Relaxed structures from a DFT study of the reaction Hf* + 2 Al(C2H5)3(g) → [2 Al in Hf's place, with 2 C2H5 adsorbed]* + Hf(C2H5)4(g) at a top Hf atom (originally bonded to 6 O) on bare monoclinic HfO2(-111)

They can include metastable forms and reference structures, such as a clean host or a free molecule. Learned potentials proposed many of the starting structures, and made any amorphous part.

A slab (Al2C4H10Hf35O72), relaxed in r2SCAN+rVV10 with the first 36 atoms held:
123
Lattice="11.8704 0 0 -4.9449 11.0328 0 0 0 27.5" pbc="T T F"
O 7.925 3.174 6
O 2.319 6.852 6
O -3.286 10.529 6
O 10.59 0.415 6.448
O 4.985 4.093 6.448
O -0.62 7.771 6.448
O 4.385 0.5 6.553
O -1.22 4.177 6.553
O 5.045 7.855 6.553
O 8.164 0.628 6.949
Hf 9.442 2.306 6.904
O 2.559 4.306 6.949
Hf 3.837 5.984 6.904
O -3.046 7.983 6.949
Hf -1.768 9.662 6.904
O 1.771 1.988 7.136
O 8.036 5.665 7.136
O 2.431 9.343 7.136
Hf 3.791 2.556 7.16
Hf -1.815 6.234 7.16
Hf 4.451 9.911 7.16
Hf 6.25 0.095 7.445
Hf 0.579 0.316 7.425
Hf 0.645 3.773 7.445
Hf 6.844 3.994 7.425
Hf 6.91 7.45 7.445
Hf 1.239 7.671 7.425
O 5.826 2.099 7.943
O 0.221 5.776 7.943
O 6.486 9.454 7.943
O -0.571 2.208 8.154
O 5.695 5.886 8.154
O 0.089 9.564 8.154
O 8.513 3.061 8.492
O 2.908 6.738 8.492
O -2.697 10.416 8.492
O 3.742 2.94 9.12
O -1.871 6.566 9.133
O 4.403 10.265 9.132
O 6.633 0.175 9.49
O 1.032 3.851 9.496
O 7.308 7.528 9.507
O 0.252 0.27 9.72
O 6.495 3.959 9.728
O 0.887 7.622 9.725
Hf 5.495 2.033 10.046
Hf -0.127 5.698 10.043
Hf 6.13 9.383 10.03
O 4.204 0.437 10.126
Hf -0.285 2.233 10.25
O 4.876 7.787 10.179
O -1.373 4.082 10.253
Hf 5.997 5.919 10.293
Hf 0.387 9.597 10.269
O 9.647 1.672 10.541
Hf 8.523 3.497 10.515
Hf 2.928 7.233 10.499
Hf -2.65 10.884 10.454
O 4.06 5.37 10.617
O -1.561 9.025 10.62
Hf 2.778 3.796 10.725
Hf 8.348 0.127 10.76
Hf -2.837 7.415 10.75
O 1.811 1.852 11.045
O 2.446 9.212 11.017
O 8.074 5.479 11.086
O 7.229 1.945 11.228
O 1.616 5.597 11.271
O -3.989 9.301 11.286
O 4.436 2.865 11.637
O -1.124 6.501 11.646
O 5.193 10.252 11.645
O 0.426 10.249 12.216
O -0.273 2.406 12.279
O 6.116 6.493 12.271
O 3.311 7.254 12.616
O -2.384 10.997 12.588
O 8.006 0.02 12.831
O 8.956 3.514 12.776
O -3.145 7.402 12.844
O 2.352 3.747 12.861
O 0.873 7.626 12.996
Hf 1.513 1.728 13.169
O 6.467 3.871 13.283
Hf 2.049 5.778 13.335
Hf 2.115 9.208 13.263
Hf -3.594 9.399 13.323
Hf 7.81 5.465 13.36
Al 10.435 2.778 13.526
Hf 7.573 2.044 13.574
Hf 4.486 3.295 13.6
Hf -1.042 7.151 13.567
Hf 5.152 10.509 13.614
O 0.304 0.171 13.792
O 5.629 1.531 13.771
Hf -0.497 10.899 13.827
Hf 5.152 7.132 13.863
O 6.426 8.827 13.884
O 9.574 1.378 14.143
O 3.915 5.325 14.195
O -1.709 9.053 14.178
O 3.215 1.746 14.319
O 3.954 9.006 14.307
O -2.108 5.574 14.391
O 0.443 5.885 14.579
O -0.302 3.276 14.714
O 0.971 9.925 14.709
O 6.672 6.215 14.764
Al -0.736 4.809 15.403
C 7.455 2.653 15.745
H 5.81 4.093 15.73
H 8.238 3.385 16.007
H 5.321 2.407 16.138
H 7.74 1.751 16.31
C 6.106 3.167 16.251
H -2.45 6.815 16.984
H -0.775 7.367 17.049
H 6.096 3.443 17.311
C -1.011 5.197 17.292
C -1.487 6.649 17.475
H -1.741 4.512 17.737
H -0.084 5.036 17.855
H -1.611 6.924 18.527

A slab (Al2C4H10Hf35O72), relaxed in r2SCAN+rVV10 with the first 36 atoms held:
123
Lattice="11.8704 0 0 -4.9449 11.0328 0 0 0 27.5" pbc="T T F"
O 7.925 3.174 6
O 2.319 6.852 6
O -3.286 10.529 6
O 10.59 0.415 6.448
O 4.985 4.093 6.448
O -0.62 7.771 6.448
O 4.385 0.5 6.553
O -1.22 4.177 6.553
O 5.045 7.855 6.553
O 8.164 0.628 6.949
Hf 9.442 2.306 6.904
O 2.559 4.306 6.949
Hf 3.837 5.984 6.904
O -3.046 7.983 6.949
Hf -1.768 9.662 6.904
O 1.771 1.988 7.136
O 8.036 5.665 7.136
O 2.431 9.343 7.136
Hf 3.791 2.556 7.16
Hf -1.815 6.234 7.16
Hf 4.451 9.911 7.16
Hf 6.25 0.095 7.445
Hf 0.579 0.316 7.425
Hf 0.645 3.773 7.445
Hf 6.844 3.994 7.425
Hf 6.91 7.45 7.445
Hf 1.239 7.671 7.425
O 5.826 2.099 7.943
O 0.221 5.776 7.943
O 6.486 9.454 7.943
O -0.571 2.208 8.154
O 5.695 5.886 8.154
O 0.089 9.564 8.154
O 8.513 3.061 8.492
O 2.908 6.738 8.492
O -2.697 10.416 8.492
O 3.742 2.936 9.117
O -1.873 6.562 9.134
O 4.402 10.266 9.133
O 6.633 0.172 9.489
O 1.029 3.85 9.494
O 7.309 7.524 9.509
O 0.253 0.271 9.722
O 6.496 3.961 9.726
O 0.886 7.623 9.724
Hf 5.501 2.028 10.04
Hf -0.13 5.698 10.042
Hf 6.129 9.385 10.03
O 4.205 0.438 10.131
O 4.881 7.787 10.188
Hf -0.285 2.233 10.252
O -1.374 4.081 10.259
Hf 5.998 5.918 10.294
Hf 0.387 9.595 10.271
O 9.649 1.672 10.546
Hf 8.521 3.493 10.518
Hf 2.929 7.235 10.498
Hf -2.649 10.882 10.454
O 4.058 5.371 10.608
O -1.562 9.022 10.619
Hf 2.775 3.799 10.714
Hf 8.346 0.131 10.765
Hf -2.837 7.41 10.754
O 1.812 1.851 11.044
O 2.448 9.215 11.018
O 8.073 5.47 11.099
O 7.228 1.947 11.219
O 1.619 5.6 11.261
O -3.989 9.299 11.287
O 4.452 2.883 11.624
O -1.124 6.498 11.647
O 5.19 10.254 11.644
O 0.423 10.244 12.218
O -0.271 2.416 12.283
O 6.109 6.454 12.285
O 3.317 7.252 12.613
O -2.384 10.997 12.59
O 8.002 0.023 12.836
O 8.942 3.508 12.815
O 2.354 3.745 12.844
O -3.145 7.397 12.846
O 0.877 7.628 12.986
Hf 1.509 1.727 13.17
Hf 2.057 5.775 13.323
Hf 2.116 9.206 13.264
Hf -3.592 9.396 13.322
O 6.478 3.857 13.409
Hf 7.814 5.466 13.385
Al 10.438 2.78 13.535
Hf 7.573 2.02 13.631
Hf 4.478 3.286 13.572
Hf -1.036 7.15 13.568
Hf 5.154 10.501 13.613
O 0.306 0.166 13.792
O 5.608 1.525 13.757
Hf -0.499 10.891 13.83
Hf 5.153 7.122 13.873
O 6.425 8.82 13.869
O 9.593 1.368 14.144
O 3.919 5.311 14.195
O -1.711 9.05 14.179
O 3.209 1.76 14.321
O 3.954 9.001 14.31
O -2.1 5.582 14.415
O 0.451 5.875 14.546
O -0.299 3.276 14.726
O 0.969 9.919 14.709
O 6.68 6.235 14.78
Al -0.71 4.818 15.418
C 7.43 2.293 15.846
H 6.423 2.646 16.113
H 7.458 1.246 16.199
H 8.417 4.177 16.334
H 9.48 2.761 16.416
C 8.463 3.117 16.61
H -0.45 7.472 16.844
H -2.151 7.016 16.969
C -0.774 5.345 17.293
C -1.156 6.832 17.389
H 8.326 3.086 17.696
H 0.212 5.194 17.75
H -1.469 4.747 17.887
H -1.172 7.2 18.419

A slab (Al2C4H10Hf35O72), relaxed in r2SCAN+rVV10 with the first 36 atoms held:
123
Lattice="11.8704 0 0 -4.9449 11.0328 0 0 0 27.5" pbc="T T F"
O 7.925 3.174 6
O 2.319 6.852 6
O -3.286 10.529 6
O 10.59 0.415 6.448
O 4.985 4.093 6.448
O -0.62 7.771 6.448
O 4.385 0.5 6.553
O -1.22 4.177 6.553
O 5.045 7.855 6.553
O 8.164 0.628 6.949
Hf 9.442 2.306 6.904
O 2.559 4.306 6.949
Hf 3.837 5.984 6.904
O -3.046 7.983 6.949
Hf -1.768 9.662 6.904
O 1.771 1.988 7.136
O 8.036 5.665 7.136
O 2.431 9.343 7.136
Hf 3.791 2.556 7.16
Hf -1.815 6.234 7.16
Hf 4.451 9.911 7.16
Hf 6.25 0.095 7.445
Hf 0.579 0.316 7.425
Hf 0.645 3.773 7.445
Hf 6.844 3.994 7.425
Hf 6.91 7.45 7.445
Hf 1.239 7.671 7.425
O 5.826 2.099 7.943
O 0.221 5.776 7.943
O 6.486 9.454 7.943
O -0.571 2.208 8.154
O 5.695 5.886 8.154
O 0.089 9.564 8.154
O 8.513 3.061 8.492
O 2.908 6.738 8.492
O -2.697 10.416 8.492
O 3.736 2.893 9.133
O -1.867 6.586 9.127
O 4.394 10.246 9.128
O 6.635 0.191 9.502
O 1.04 3.861 9.487
O 7.305 7.518 9.503
O 0.233 0.268 9.741
O 6.504 3.937 9.74
O 0.879 7.626 9.717
Hf 5.492 2.027 10.038
Hf -0.116 5.706 10.021
Hf 6.14 9.38 10.041
O -1.411 4.124 10.144
O 4.208 0.438 10.192
O 4.883 7.774 10.173
Hf -0.289 2.26 10.273
Hf 5.986 5.908 10.278
Hf 0.368 9.601 10.269
Hf 8.556 3.513 10.516
Hf 2.939 7.232 10.487
Hf -2.678 10.893 10.499
O 9.658 1.658 10.583
O 4.05 5.345 10.575
O -1.576 9.036 10.582
Hf 8.377 0.072 10.743
Hf 2.765 3.772 10.733
Hf -2.838 7.438 10.741
O 2.397 9.195 11.037
O 1.749 1.841 11.08
O 8.06 5.478 11.092
O 1.633 5.621 11.248
O 7.231 1.929 11.308
O -3.992 9.274 11.275
O 4.501 2.881 11.642
O -1.075 6.592 11.622
O 5.136 10.182 11.645
O -0.189 2.951 12.185
O 6.034 6.409 12.276
O 0.375 10.095 12.28
O 3.25 7.249 12.586
O -2.412 10.96 12.622
O 8.998 3.455 12.711
O 2.429 3.718 12.829
O -3.167 7.391 12.834
O 3.076 11.024 12.809
Hf 1.298 1.844 13.252
Hf 7.719 5.45 13.346
Hf 2.033 5.72 13.296
Hf 2.055 9.164 13.347
Hf -3.611 9.385 13.326
O 0.144 0.171 13.446
Hf 7.613 1.986 13.384
Al -1.096 3.857 13.506
Hf 4.443 3.235 13.603
O 6.517 3.789 13.561
Hf -1.115 6.956 13.584
O 0.903 7.497 13.638
O 0.125 5.196 13.721
Hf 5.086 10.503 13.658
O 5.66 1.507 13.861
Hf 5.099 7.122 13.871
O 6.377 8.826 13.871
Hf -0.56 10.853 13.863
O 3.901 5.289 14.219
O -2.236 5.352 14.181
O -1.731 8.996 14.211
O 3.163 1.742 14.297
O 3.906 8.965 14.33
O 9.245 1.293 14.502
O -0.194 2.647 14.608
O 6.638 6.263 14.766
O 0.974 9.993 14.76
H -3.626 10.85 15.642
Al 10.52 1.807 15.703
H 5.76 10.12 15.969
C 11.135 0.013 16.394
H 8.955 3.662 16.481
H -0.621 4.712 16.644
C -4.18 10.811 16.592
C 9.785 3.127 16.968
H -3.946 9.85 17.059
H 1.216 0.561 17.207
H 10.656 0.012 17.385
C -1.072 4.163 17.476
H 9.32 2.617 17.821
H -0.249 3.689 18.02
H -1.519 4.9 18.15

A slab (Al2C4H10Hf35O72), relaxed in r2SCAN+rVV10 with the first 36 atoms held:
123
Lattice="11.8704 0 0 -4.9449 11.0328 0 0 0 27.5" pbc="T T F"
O 7.925 3.174 6
O 2.319 6.852 6
O -3.286 10.529 6
O 10.59 0.415 6.448
O 4.985 4.093 6.448
O -0.62 7.771 6.448
O 4.385 0.5 6.553
O -1.22 4.177 6.553
O 5.045 7.855 6.553
O 8.164 0.628 6.949
Hf 9.442 2.306 6.904
O 2.559 4.306 6.949
Hf 3.837 5.984 6.904
O -3.046 7.983 6.949
Hf -1.768 9.662 6.904
O 1.771 1.988 7.136
O 8.036 5.665 7.136
O 2.431 9.343 7.136
Hf 3.791 2.556 7.16
Hf -1.815 6.234 7.16
Hf 4.451 9.911 7.16
Hf 6.25 0.095 7.445
Hf 0.579 0.316 7.425
Hf 0.645 3.773 7.445
Hf 6.844 3.994 7.425
Hf 6.91 7.45 7.445
Hf 1.239 7.671 7.425
O 5.826 2.099 7.943
O 0.221 5.776 7.943
O 6.486 9.454 7.943
O -0.571 2.208 8.154
O 5.695 5.886 8.154
O 0.089 9.564 8.154
O 8.513 3.061 8.492
O 2.908 6.738 8.492
O -2.697 10.416 8.492
O 3.737 2.896 9.13
O -1.866 6.588 9.126
O 4.394 10.25 9.127
O 6.637 0.192 9.502
O 1.038 3.861 9.488
O 7.307 7.52 9.501
O 0.233 0.27 9.74
O 6.504 3.936 9.743
O 0.88 7.628 9.717
Hf 5.495 2.026 10.04
Hf -0.116 5.706 10.02
Hf 6.141 9.38 10.036
O 4.208 0.437 10.181
O -1.411 4.123 10.152
O 4.882 7.775 10.162
Hf -0.291 2.262 10.276
Hf 5.986 5.91 10.277
Hf 0.368 9.603 10.27
Hf 8.552 3.51 10.52
Hf 2.94 7.235 10.485
Hf -2.676 10.896 10.497
O 9.658 1.659 10.586
O 4.054 5.344 10.585
O -1.574 9.038 10.586
Hf 8.372 0.077 10.746
Hf 2.765 3.771 10.728
Hf -2.837 7.441 10.739
O 2.397 9.197 11.039
O 1.746 1.842 11.08
O 8.065 5.48 11.086
O 1.634 5.623 11.244
O 7.233 1.928 11.316
O -3.991 9.277 11.275
O 4.484 2.858 11.634
O -1.074 6.594 11.619
O 5.135 10.18 11.639
O -0.193 2.94 12.197
O 6.05 6.445 12.265
O 0.381 10.113 12.28
O 3.257 7.25 12.583
O -2.406 10.964 12.619
O 9.002 3.463 12.726
O 2.429 3.721 12.826
O -3.16 7.393 12.832
O 3.071 11.031 12.812
Hf 1.307 1.844 13.253
Hf 7.725 5.452 13.329
Hf 2.037 5.724 13.29
Hf 2.059 9.17 13.347
Hf -3.602 9.387 13.325
Hf 7.623 1.993 13.408
O 6.494 3.806 13.443
O 0.155 0.171 13.458
Al -1.089 3.859 13.516
Hf 4.449 3.245 13.59
Hf -1.11 6.959 13.579
O 0.907 7.503 13.632
Hf 5.098 10.492 13.642
O 0.13 5.201 13.716
O 5.672 1.526 13.895
Hf 5.106 7.122 13.865
O 6.392 8.821 13.883
Hf -0.554 10.864 13.865
O 3.905 5.29 14.212
O -2.231 5.36 14.187
O -1.723 9.003 14.209
O 3.169 1.743 14.293
O 3.911 8.963 14.326
O 9.307 1.267 14.463
O -0.179 2.664 14.633
O 6.635 6.239 14.758
O 0.979 9.999 14.762
H 7.978 3.523 15.485
Al 10.542 1.789 15.698
H -3.589 10.872 15.652
H 5.809 10.138 15.993
C 11.182 0.027 16.43
H 7.575 2.115 16.495
C 8.07 3.093 16.497
C -4.13 10.832 16.61
C 9.543 2.997 16.91
H 9.97 4.006 16.931
H 7.467 3.761 17.119
H -3.886 9.871 17.073
H 1.271 0.583 17.22
H 10.712 0.015 17.424
H 9.594 2.634 17.943

A slab (Al2C4H10Hf35O72), relaxed in r2SCAN+rVV10 with the first 36 atoms held:
123
Lattice="11.8704 0 0 -4.9449 11.0328 0 0 0 27.5" pbc="T T F"
O 7.925 3.174 6
O 2.319 6.852 6
O -3.286 10.529 6
O 10.59 0.415 6.448
O 4.985 4.093 6.448
O -0.62 7.771 6.448
O 4.385 0.5 6.553
O -1.22 4.177 6.553
O 5.045 7.855 6.553
O 8.164 0.628 6.949
Hf 9.442 2.306 6.904
O 2.559 4.306 6.949
Hf 3.837 5.984 6.904
O -3.046 7.983 6.949
Hf -1.768 9.662 6.904
O 1.771 1.988 7.136
O 8.036 5.665 7.136
O 2.431 9.343 7.136
Hf 3.791 2.556 7.16
Hf -1.815 6.234 7.16
Hf 4.451 9.911 7.16
Hf 6.25 0.095 7.445
Hf 0.579 0.316 7.425
Hf 0.645 3.773 7.445
Hf 6.844 3.994 7.425
Hf 6.91 7.45 7.445
Hf 1.239 7.671 7.425
O 5.826 2.099 7.943
O 0.221 5.776 7.943
O 6.486 9.454 7.943
O -0.571 2.208 8.154
O 5.695 5.886 8.154
O 0.089 9.564 8.154
O 8.513 3.061 8.492
O 2.908 6.738 8.492
O -2.697 10.416 8.492
O 3.734 2.886 9.118
O -1.879 6.558 9.132
O 4.381 10.239 9.137
O 6.626 0.15 9.497
O 1.028 3.855 9.488
O 7.305 7.513 9.507
O 0.243 0.264 9.735
O 6.506 3.945 9.733
O 0.89 7.631 9.717
Hf 5.522 2.015 10.043
Hf -0.126 5.699 10.025
Hf 6.133 9.381 10.029
O 4.89 7.781 10.207
O 4.219 0.43 10.252
Hf -0.286 2.245 10.274
O -1.39 4.11 10.254
Hf 5.996 5.898 10.283
Hf 0.369 9.59 10.272
O 9.662 1.647 10.536
Hf 8.535 3.46 10.538
Hf 2.941 7.235 10.484
O -1.602 9.039 10.547
Hf -2.677 10.876 10.48
O 4.053 5.356 10.554
Hf 2.782 3.777 10.697
Hf 8.351 0.107 10.783
Hf -2.843 7.433 10.751
O 1.784 1.841 11.053
O 8.083 5.448 11.124
O 2.401 9.202 11.083
O 7.245 1.908 11.229
O 1.64 5.612 11.229
O -4.007 9.277 11.303
O 4.498 2.906 11.595
O -1.057 6.655 11.604
O 5.184 10.251 11.633
O -0.238 2.703 12.25
O 6.031 6.353 12.284
O 0.308 9.939 12.312
O 3.217 7.215 12.579
O -2.534 10.979 12.644
O 9.029 3.388 12.836
O 2.427 3.677 12.814
O -3.161 7.378 12.843
O 3.082 11.013 12.891
Hf 1.43 1.83 13.214
Hf 2.024 5.689 13.284
Hf 7.744 5.401 13.358
Hf 2.022 9.118 13.364
Hf -3.604 9.349 13.37
Al -1.077 3.77 13.513
O 6.522 3.77 13.467
O 0.085 5.149 13.516
Hf 4.516 3.201 13.553
Hf -1.113 6.923 13.578
Hf 5.043 10.353 13.616
O 5.653 1.443 13.653
Hf 7.683 1.966 13.706
O 0.921 7.433 13.791
O 6.368 8.764 13.793
Hf 5.093 7.029 13.879
Hf -0.543 10.847 13.871
O 0.213 0.179 14.061
O 3.903 5.25 14.197
O -2.222 5.369 14.226
O -1.76 8.997 14.235
O 3.229 1.717 14.304
O 3.881 8.874 14.341
O 9.621 1.1 14.535
O 0.016 2.772 14.67
O 6.645 6.223 14.778
O 0.977 10.017 14.779
Al 11.205 1.318 15.331
C 7.415 2.304 15.899
H 6.378 2.6 16.117
H 7.522 1.296 16.33
H 8.144 4.317 16.33
H 9.41 3.104 16.37
H 6.266 9.521 16.522
C 8.354 3.281 16.611
H 4.717 10.257 16.936
C 11.362 0.597 17.129
C 5.778 10.231 17.202
H 0.541 0.544 17.441
H 8.278 3.228 17.702
H 10.875 1.259 17.853
H 5.841 9.79 18.2
